Relaxed crystal structures

KVS2 (R-3m), relaxed in r2SCAN:
{"group": "R-3m", "cell": {"a": 3.671, "c": 21.382}, "sites": [["K", "3a", 0, 0, 0], ["V", "3b", 0, 0, 0.5], ["S", "6c", 0, 0, 0.2276]]}

KVSe2 (R-3m), relaxed in r2SCAN:
{"group": "R-3m", "cell": {"a": 3.865, "c": 22.212}, "sites": [["K", "3a", 0, 0, 0], ["V", "3b", 0, 0, 0.5], ["Se", "6c", 0, 0, 0.2283]]}
